Relaxed surfaces of InSn2Se4 (R-3m)

Miller indices refer to the conventional cell with roughly a = 4.0 Å, c = 37.7 Å. A slab's termination, or an adsorbate's site, needn't be the most stable one. Unless it was free, the lattice is the bulk crystal's, which may come from another functional.

A (0001) slab (1 In, 4 Se and 2 Sn atoms), relaxed in r2SCAN+rVV10:
7
Lattice="3.9971 0 0 -1.9986 3.4616 0 0 0 24.6809" pbc="T T F"
Se 0 0 7.193
Sn 0 2.308 8.657
Se 1.999 1.154 10.794
In 0 0 12.34
Se 0 2.308 13.886
Sn 1.999 1.154 16.024
Se 0 0 17.488
